Relaxed crystal structures

Hf2TeO6 (Aea2), relaxed in r2SCAN:
{"group": "Aea2", "cell": {"a": 5.302, "b": 15.617, "c": 5.396}, "sites": [["Hf", "8b", 0.0435, 0.1781, 0.25], ["Te", "4a", 0, 0, 0.5627], ["O", "8b", 0.2581, 0.2666, -0.0021], ["O", "8b", 0.2529, 0.105, 0.5021], ["O", "8b", 0.8344, 0.0688, 0.3121]]}
